Relaxed crystal structures

ScBr3 (P63/mcm), relaxed in r2SCAN+rVV10:
{"group": "P6_3/mcm", "cell": {"a": 6.599, "c": 6.615}, "sites": [["Sc", "2b", 0, 0, 0], ["Br", "6g", 0.3143, 0, 0.25]]}

ScAlBr6 (R3), relaxed in r2SCAN+rVV10:
{"group": "R3", "cell": {"a": 6.512, "c": 18.602}, "sites": [["Sc", "3a", 0, 0, 0.1664], ["Al", "3a", 0, 0, 0.8338], ["Br", "9b", 0.0169, 0.3592, 0.4212], ["Br", "9b", 0.0149, 0.6541, 0.5795]]}

ScAlBr4Cl2 (C2), relaxed in r2SCAN+rVV10:
{"group": "C2", "cell": {"a": 6.49, "b": 10.932, "c": 6.526, "beta": 108.65}, "sites": [["Sc", "2a", 0, 0.1636, 0], ["Al", "2a", 0, 0.8369, 0], ["Cl", "4c", 0.2072, 0.9898, 0.2203], ["Br", "4c", 0.2635, 0.3294, 0.2373], ["Br", "4c", 0.2403, 0.6779, 0.2381]]}

ScAlBr6 (C2), relaxed in r2SCAN+rVV10:
{"group": "C2", "cell": {"a": 6.516, "b": 11.281, "c": 6.582, "beta": 108.89}, "sites": [["Sc", "2a", 0, 0.1636, 0], ["Al", "2a", 0, 0.8307, 0], ["Br", "4c", 0.224, 0.9895, 0.2388], ["Br", "4c", 0.2642, 0.3257, 0.2338], ["Br", "4c", 0.2412, 0.6772, 0.2364]]}

ScBr2Cl (Immm), relaxed in r2SCAN+rVV10:
{"group": "Immm", "cell": {"a": 3.799, "b": 11.862, "c": 4.966}, "sites": [["Sc", "2a", 0, 0, 0], ["Cl", "2c", 0.5, 0.5, 0], ["Br", "4h", 0, 0.6552, 0.5]]}

ScBr2Cl (C2/m), relaxed in r2SCAN+rVV10:
{"group": "C2/m", "cell": {"a": 13.673, "b": 3.786, "c": 9.526, "beta": 113.12}, "sites": [["Sc", "2a", 0, 0, 0], ["Sc", "2c", 0, 0, 0.5], ["Cl", "4i", 0.0592, 0, 0.7831], ["Br", "4i", 0.6418, 0, 0.1304], ["Br", "4i", 0.6411, 0, 0.5279]]}

ScBr2Cl (C2/m), relaxed in r2SCAN+D4:
{"group": "C2/m", "cell": {"a": 13.805, "b": 3.796, "c": 9.551, "beta": 112.77}, "sites": [["Sc", "2a", 0, 0, 0], ["Sc", "2c", 0, 0, 0.5], ["Cl", "4i", 0.0576, 0, 0.782], ["Br", "4i", 0.6401, 0, 0.1279], ["Br", "4i", 0.6395, 0, 0.5275]]}

LuScBr4Cl2 (C2/m), relaxed in r2SCAN+rVV10:
{"group": "C2/m", "cell": {"a": 13.908, "b": 3.867, "c": 9.669, "beta": 114.14}, "sites": [["Sc", "2a", 0, 0, 0], ["Lu", "2c", 0, 0, 0.5], ["Cl", "4i", 0.0615, 0, 0.7911], ["Br", "4i", 0.6382, 0, 0.1333], ["Br", "4i", 0.6456, 0, 0.5327]]}

YScBr4Cl2 (C2/m), relaxed in r2SCAN+rVV10:
{"group": "C2/m", "cell": {"a": 13.738, "b": 3.914, "c": 9.784, "beta": 112.9}, "sites": [["Y", "2a", 0, 0, 0], ["Sc", "2c", 0, 0, 0.5], ["Cl", "4i", 0.0604, 0, 0.7745], ["Br", "4i", 0.6505, 0, 0.1335], ["Br", "4i", 0.6374, 0, 0.5227]]}

LuScBr4Cl2 (C2/m), relaxed in r2SCAN+rVV10:
{"group": "C2/m", "cell": {"a": 13.705, "b": 3.861, "c": 9.684, "beta": 112.89}, "sites": [["Lu", "2a", 0, 0, 0], ["Sc", "2c", 0, 0, 0.5], ["Cl", "4i", 0.06, 0, 0.7778], ["Br", "4i", 0.6475, 0, 0.132], ["Br", "4i", 0.6388, 0, 0.5243]]}
